Relaxed structures: Cmcm ZrSi(010) on Fm-3m CsH(110)

6 cells of ZrSi(010) on 3 of CsH(110), with [100] along [1-1-2]; the film is strained by +2.8% and −2.8% in the plane and −0.1% along its normal. The learned potential PET-MAD placed the film on the substrate, for up to three pairs of terminations. DFT then relaxed up to 6 Å on each side of the interface, with the rest of the substrate held and the rest of the film rigid, and the same atoms of each slab alone.

The interface (27 Cs, 27 H, 36 Si and 36 Zr atoms), relaxed in r2SCAN+rVV10:
126
Lattice="4.4652 6.3147 0 -8.9303 6.3147 0 0 0 48" pbc="T T F"
Cs -4.468 6.313 6.982
Cs -0.002 6.313 6.982
Cs 4.463 6.313 6.982
H 0 3.155 7.172
H -4.465 9.47 7.172
H 0 9.47 7.172
H -6.703 6.315 9.079
H -2.238 6.315 9.079
H 2.228 6.315 9.079
Cs -2.225 3.164 9.212
Cs -6.69 9.479 9.212
Cs -2.225 9.479 9.212
Cs 0 0 11.45
H -4.465 3.157 11.45
H 0 3.157 11.45
Cs -4.465 6.315 11.45
Cs 0 6.315 11.45
H -4.465 9.472 11.45
Cs -2.233 3.157 13.683
Cs 2.233 3.157 13.683
H -6.698 6.315 13.683
H -2.233 6.315 13.683
H 2.233 6.315 13.683
Cs -2.233 9.472 13.683
Cs 0 0 15.915
H -4.465 3.157 15.915
H 0 3.157 15.915
Cs -4.465 6.315 15.915
Cs 0 6.315 15.915
H -4.465 9.472 15.915
Cs -2.233 3.157 18.148
Cs 2.233 3.157 18.148
H -6.698 6.315 18.148
H -2.233 6.315 18.148
H 2.233 6.315 18.148
Cs -2.233 9.472 18.148
H 0.019 3.165 20.345
Cs -4.511 6.352 20.343
Cs 0.043 0.07 20.381
H -4.37 9.51 20.449
Cs -0.021 6.238 20.549
H -0.186 9.477 20.493
Cs -2.333 3.233 22.496
H -6.68 6.326 22.643
H 2.337 6.468 22.626
H -2.47 6.435 22.705
Cs -2.328 9.473 22.698
Cs -6.466 9.645 22.707
H 0.008 3.705 23.794
Cs 0.082 0.943 24.775
Cs 0.013 6.322 24.9
Cs -4.686 5.847 24.967
H -0.216 9.272 26.05
H -4.45 8.466 26.737
Si -0.362 9.213 27.597
Si 0.408 3.955 27.81
Si -2.585 6.05 27.812
Si 2.583 7.152 27.819
Si -5.619 8.162 27.776
Si -3.311 11.328 27.751
Zr 0.736 1.323 28.383
Zr -2.168 3.453 28.411
Zr 2.996 4.563 28.42
Zr -3 8.678 28.372
Zr -5.186 5.519 28.494
Zr 0.006 6.562 28.454
Zr 0.411 3.973 30.541
Zr -2.567 6.077 30.548
Zr 2.636 7.121 30.545
Zr -5.524 8.182 30.488
Zr -0.332 9.241 30.469
Zr -3.304 11.337 30.51
Si 0.786 1.336 31.139
Si -2.935 8.71 31.135
Si -2.2 3.439 31.151
Si 3.02 4.496 31.156
Si -5.17 5.549 31.173
Si 0.035 6.608 31.169
Si -0.707 2.391 32.744
Si -3.684 4.496 32.744
Si 1.525 5.548 32.744
Si -6.661 6.601 32.744
Si -1.451 7.653 32.744
Si -4.428 9.758 32.744
Zr 1.898 2.918 33.4
Zr -1.078 5.022 33.4
Zr 4.131 6.075 33.4
Zr -4.055 7.127 33.4
Zr 1.154 8.18 33.4
Zr -1.823 10.285 33.4
Zr -0.707 2.391 35.484
Zr -3.684 4.496 35.484
Zr 1.525 5.548 35.484
Zr -6.661 6.601 35.484
Zr -1.451 7.653 35.484
Zr -4.428 9.758 35.484
Si 1.898 2.917 36.14
Si -1.079 5.021 36.14
Si 4.13 6.074 36.14
Si -4.056 7.126 36.14
Si 1.154 8.179 36.14
Si -1.823 10.284 36.14
Si 0.41 3.97 37.72
Si -2.567 6.075 37.72
Si 2.642 7.127 37.72
Si -5.544 8.18 37.72
Si -0.334 9.232 37.72
Si -3.311 11.337 37.72
Zr 0.784 1.338 38.304
Zr -2.193 3.443 38.304
Zr 3.016 4.495 38.304
Zr -5.17 5.548 38.304
Zr 0.039 6.6 38.304
Zr -2.937 8.705 38.304
Zr 0.412 3.966 40.496
Zr -2.565 6.071 40.496
Zr 2.645 7.123 40.496
Zr -5.541 8.175 40.496
Zr -0.332 9.228 40.496
Zr -3.309 11.333 40.496
Si 0.784 1.335 41.002
Si -2.193 3.44 41.002
Si 3.016 4.493 41.002
Si -5.17 5.545 41.002
Si 0.039 6.598 41.002
Si -2.937 8.702 41.002

The strained slab of Cmcm ZrSi(010) alone (36 Si and 36 Zr atoms), relaxed in r2SCAN+rVV10:
72
Lattice="4.4652 6.3147 0 -8.9303 6.3147 0 0 0 26.88" pbc="T T F"
Si 0.39 3.971 6.841
Si -2.587 6.076 6.841
Si 2.622 7.129 6.84
Si -5.564 8.181 6.841
Si -0.355 9.234 6.84
Si -3.332 11.338 6.84
Zr 0.762 1.34 7.355
Zr -2.215 3.445 7.355
Zr 2.994 4.498 7.354
Zr -5.192 5.55 7.355
Zr 0.018 6.603 7.354
Zr -2.959 8.707 7.355
Zr 0.389 3.972 9.559
Zr -2.587 6.077 9.559
Zr 2.622 7.13 9.559
Zr -5.564 8.182 9.559
Zr -0.355 9.235 9.559
Zr -3.331 11.339 9.559
Si 0.762 1.341 10.134
Si -2.215 3.446 10.134
Si 2.994 4.499 10.134
Si -5.192 5.551 10.134
Si 0.017 6.604 10.134
Si -2.96 8.708 10.134
Si -0.727 2.394 11.743
Si -3.704 4.498 11.743
Si 1.505 5.551 11.743
Si -6.681 6.603 11.743
Si -1.472 7.656 11.743
Si -4.448 9.761 11.743
Zr 1.878 2.92 12.399
Zr -1.099 5.025 12.399
Zr 4.111 6.078 12.399
Zr -4.075 7.13 12.399
Zr 1.134 8.182 12.399
Zr -1.843 10.287 12.399
Zr -0.727 2.393 14.483
Zr -3.704 4.498 14.483
Zr 1.505 5.551 14.483
Zr -6.681 6.603 14.483
Zr -1.472 7.656 14.483
Zr -4.448 9.761 14.483
Si 1.877 2.919 15.138
Si -1.099 5.024 15.138
Si 4.11 6.076 15.138
Si -4.076 7.129 15.138
Si 1.133 8.181 15.138
Si -1.844 10.286 15.138
Si 0.389 3.973 16.718
Si -2.587 6.077 16.718
Si 2.622 7.13 16.718
Si -5.564 8.182 16.718
Si -0.355 9.235 16.718
Si -3.331 11.34 16.718
Zr 0.763 1.341 17.303
Zr -2.214 3.446 17.303
Zr 2.996 4.498 17.303
Zr -5.19 5.551 17.303
Zr 0.019 6.603 17.303
Zr -2.958 8.708 17.303
Zr 0.392 3.968 19.494
Zr -2.585 6.073 19.494
Zr 2.625 7.126 19.494
Zr -5.562 8.178 19.494
Zr -0.352 9.231 19.494
Zr -3.329 11.335 19.494
Si 0.763 1.338 20.001
Si -2.213 3.443 20.001
Si 2.996 4.495 20.001
Si -5.19 5.548 20.001
Si 0.019 6.6 20.001
Si -2.958 8.705 20.001
